Computed properties of Mg3Sb2P4 (P-43m)

The formula and the starting structure were drawn at random, so another structure may well be more stable.

How was it computed?
Our DFT code relaxed the cell in r2SCAN, with our DFT code's soft PAW datasets, plane waves to 500 eV, Gaussian smearing of 0.1 eV. A copy was also relaxed with LDA (our DFT code) and the machine-learned potential SevenNet-0.

Computing times, on virtual CPUs of a shared Intel Xeon (Granite Rapids) server
Method | k-points | One run
r2SCAN (our DFT code) | 5×5×5 | 58 s on 1 CPU
r2SCAN (VASP) | 5×5×5 | not given
LDA (our DFT code) | 5×5×5 | 37 s on 1 CPU
MS2 (VASP) | 5×5×5 | not given
SevenNet-0 | n/a | under 1 s on 1 CPU
One run is the wall time to compute the 9-atom cell from scratch, at fixed geometry with those k-points, plus any analysis of its bands, orbitals and charges, which differs between methods.

The density of states is a broadened average over interpolated bands, and can be 20% or more from the value at the Fermi level itself. The formation energy's elemental references include orthorhombic P.

What does the calculation predict?
Property | r2SCAN | LDA | SevenNet-0
Formation energy (eV/atom) | −0.159 | −0.089 | −0.103
Volume per atom (Å³) | 25.59 | 24.66 | 25.58
Bulk modulus (GPa) | n/a | 53 | n/a
Density of states at E_F (states/eV per atom) | 0.21 | 0.24 | n/a
Shear modulus (GPa) | n/a | 14 | n/a
Debye temperature from elasticity (K) | n/a | 234 | n/a
Highest phonon at Γ (cm⁻¹) | n/a | 314 | 278

It has no band gap in r2SCAN, and the states at the Fermi level are mainly Sb p and P p.

What is known of its stability?
At 0 K, LDA finds no imaginary vibration at the zone centre, though SevenNet-0 finds almost no stiffness against one strain.

Where are the atoms?
Cubic, P-43m (No. 215), with a = 6.130 Å
Mg 3d (0, 0, 1/2)
P 4e (0.247, 0.247, 0.247)
Sb 1a (0, 0, 0), 1b (1/2, 1/2, 1/2)